Relaxed structures from a DFT study of CN adsorbed on Mo/N-terminated β-Mo2N(001)

They can include metastable forms and reference structures, such as a clean host or a free molecule. Learned potentials proposed many of the starting structures, and made any amorphous part.

A slab (CMo72N37), relaxed in rev-vdW-DF2 with the first 72 atoms held:
110
Lattice="12.0037 0 0 -3.0009 9.0027 0 0 0 25" pbc="T T F"
Mo 1.511 1.5 6
Mo 7.512 1.5 6
Mo -1.49 4.501 6
Mo 4.511 4.501 6
Mo 1.51 7.502 6
Mo 7.512 7.502 6
N 0.01 0 6.094
N 6.012 0 6.094
N 3.011 3.001 6.094
N 9.013 3.001 6.094
N 0.01 6.002 6.094
N 6.012 6.002 6.094
Mo 4.511 1.5 6.188
Mo 10.513 1.5 6.188
Mo 1.511 4.501 6.188
Mo 7.512 4.501 6.188
Mo -1.49 7.502 6.188
Mo 4.511 7.502 6.188
Mo 3.011 0 7.997
Mo 9.013 0 7.997
Mo 0.01 3.001 7.997
Mo 6.012 3.001 7.997
Mo 3.011 6.002 7.997
Mo 9.013 6.002 7.997
N 1.511 1.5 8.091
N 7.512 1.5 8.091
N -1.49 4.501 8.091
N 4.511 4.501 8.091
N 1.51 7.502 8.091
N 7.512 7.502 8.091
Mo 0.01 0 8.185
Mo 6.012 0 8.185
Mo 3.011 3.001 8.185
Mo 9.013 3.001 8.185
Mo 0.01 6.002 8.185
Mo 6.012 6.002 8.185
Mo 4.511 1.5 9.993
Mo 10.513 1.5 9.993
Mo 1.511 4.501 9.993
Mo 7.512 4.501 9.993
Mo -1.49 7.502 9.993
Mo 4.511 7.502 9.993
N 3.011 0 10.088
N 9.013 0 10.088
N 0.01 3.001 10.088
N 6.012 3.001 10.088
N 3.011 6.002 10.088
N 9.013 6.002 10.088
Mo 1.511 1.5 10.182
Mo 7.512 1.5 10.182
Mo -1.49 4.501 10.182
Mo 4.511 4.501 10.182
Mo 1.51 7.502 10.182
Mo 7.512 7.502 10.182
Mo 0.01 0 11.99
Mo 6.012 0 11.99
Mo 3.011 3.001 11.99
Mo 9.013 3.001 11.99
Mo 0.01 6.002 11.99
Mo 6.012 6.002 11.99
N 4.511 1.5 12.084
N 10.513 1.5 12.084
N 1.511 4.501 12.084
N 7.512 4.501 12.084
N -1.49 7.502 12.084
N 4.511 7.502 12.084
Mo 3.011 0 12.178
Mo 9.013 0 12.178
Mo 0.01 3.001 12.178
Mo 6.012 3.001 12.178
Mo 3.011 6.002 12.178
Mo 9.013 6.002 12.178
N 6.011 0.005 14.047
N -0.006 0.018 14.051
N 3.016 2.99 14.056
N 8.997 3.029 14.066
N 0.014 5.997 14.069
N 6.007 6.007 14.051
Mo 1.503 7.514 14.108
Mo 7.508 7.512 14.137
Mo 1.489 1.499 14.158
Mo 4.555 1.532 14.249
Mo 7.496 1.512 14.163
Mo 10.511 1.542 14.247
Mo 4.524 4.48 14.152
Mo 7.462 4.465 14.243
Mo -1.494 4.55 14.207
Mo -1.485 7.508 14.219
Mo 1.502 4.476 14.261
Mo 4.519 7.506 14.256
Mo 6.069 0.013 16.043
Mo 9.009 0.026 15.979
Mo 0.015 3.006 16.006
Mo 6.018 3.004 15.99
Mo 3.04 5.98 15.958
Mo 5.971 5.981 16.046
Mo 3.01 2.976 16.051
Mo 9.016 3.003 16.058
Mo -0.067 6.039 16.124
Mo 9.021 6.08 16.074
Mo -2.96 8.915 16.074
Mo -0.027 8.889 16.068
N 1.635 7.473 16.193
N 1.492 1.522 16.314
N 4.513 4.456 16.343
N 7.412 7.507 16.265
N 7.519 1.529 16.351
N 10.494 4.458 16.367
C -1.704 7.491 17.111
N -0.525 7.49 17.635

A slab (CMo72N37), relaxed in rev-vdW-DF2 with the first 72 atoms held:
110
Lattice="12.0037 0 0 -3.0009 9.0027 0 0 0 25" pbc="T T F"
Mo 1.511 1.5 6
Mo 7.512 1.5 6
Mo -1.49 4.501 6
Mo 4.511 4.501 6
Mo 1.51 7.502 6
Mo 7.512 7.502 6
N 0.01 0 6.094
N 6.012 0 6.094
N 3.011 3.001 6.094
N 9.013 3.001 6.094
N 0.01 6.002 6.094
N 6.012 6.002 6.094
Mo 4.511 1.5 6.188
Mo 10.513 1.5 6.188
Mo 1.511 4.501 6.188
Mo 7.512 4.501 6.188
Mo -1.49 7.502 6.188
Mo 4.511 7.502 6.188
Mo 3.011 0 7.997
Mo 9.013 0 7.997
Mo 0.01 3.001 7.997
Mo 6.012 3.001 7.997
Mo 3.011 6.002 7.997
Mo 9.013 6.002 7.997
N 1.511 1.5 8.091
N 7.512 1.5 8.091
N -1.49 4.501 8.091
N 4.511 4.501 8.091
N 1.51 7.502 8.091
N 7.512 7.502 8.091
Mo 0.01 0 8.185
Mo 6.012 0 8.185
Mo 3.011 3.001 8.185
Mo 9.013 3.001 8.185
Mo 0.01 6.002 8.185
Mo 6.012 6.002 8.185
Mo 4.511 1.5 9.993
Mo 10.513 1.5 9.993
Mo 1.511 4.501 9.993
Mo 7.512 4.501 9.993
Mo -1.49 7.502 9.993
Mo 4.511 7.502 9.993
N 3.011 0 10.088
N 9.013 0 10.088
N 0.01 3.001 10.088
N 6.012 3.001 10.088
N 3.011 6.002 10.088
N 9.013 6.002 10.088
Mo 1.511 1.5 10.182
Mo 7.512 1.5 10.182
Mo -1.49 4.501 10.182
Mo 4.511 4.501 10.182
Mo 1.51 7.502 10.182
Mo 7.512 7.502 10.182
Mo 0.01 0 11.99
Mo 6.012 0 11.99
Mo 3.011 3.001 11.99
Mo 9.013 3.001 11.99
Mo 0.01 6.002 11.99
Mo 6.012 6.002 11.99
N 4.511 1.5 12.084
N 10.513 1.5 12.084
N 1.511 4.501 12.084
N 7.512 4.501 12.084
N -1.49 7.502 12.084
N 4.511 7.502 12.084
Mo 3.011 0 12.178
Mo 9.013 0 12.178
Mo 0.01 3.001 12.178
Mo 6.012 3.001 12.178
Mo 3.011 6.002 12.178
Mo 9.013 6.002 12.178
N 0.011 0.005 14.046
N 5.998 0.017 14.051
N 2.997 3.028 14.067
N 9.019 2.989 14.056
N 0.007 6.006 14.051
N 6.017 5.997 14.071
Mo 1.508 7.512 14.138
Mo 7.505 7.514 14.104
Mo 1.494 1.511 14.164
Mo 4.51 1.541 14.247
Mo 7.491 1.5 14.158
Mo 10.557 1.531 14.249
Mo -1.476 4.48 14.152
Mo 1.461 4.465 14.243
Mo 4.508 4.551 14.209
Mo 4.517 7.509 14.219
Mo 7.504 4.476 14.262
Mo -1.482 7.506 14.256
Mo 0.067 0.014 16.042
Mo 3.007 0.027 15.979
Mo 0.016 3.005 15.99
Mo 6.018 3.007 16.005
Mo -0.031 5.982 16.046
Mo 9.042 5.982 15.957
Mo 3.013 3.002 16.058
Mo 9.013 2.975 16.05
Mo 5.931 6.034 16.125
Mo 3.018 6.081 16.075
Mo 3.041 8.914 16.074
Mo 5.975 8.889 16.069
N 7.634 7.473 16.187
N 7.493 1.523 16.312
N 10.515 4.457 16.342
N 1.41 7.507 16.266
N 1.516 1.529 16.351
N 4.489 4.456 16.369
C 4.298 7.492 17.111
N 5.477 7.488 17.636
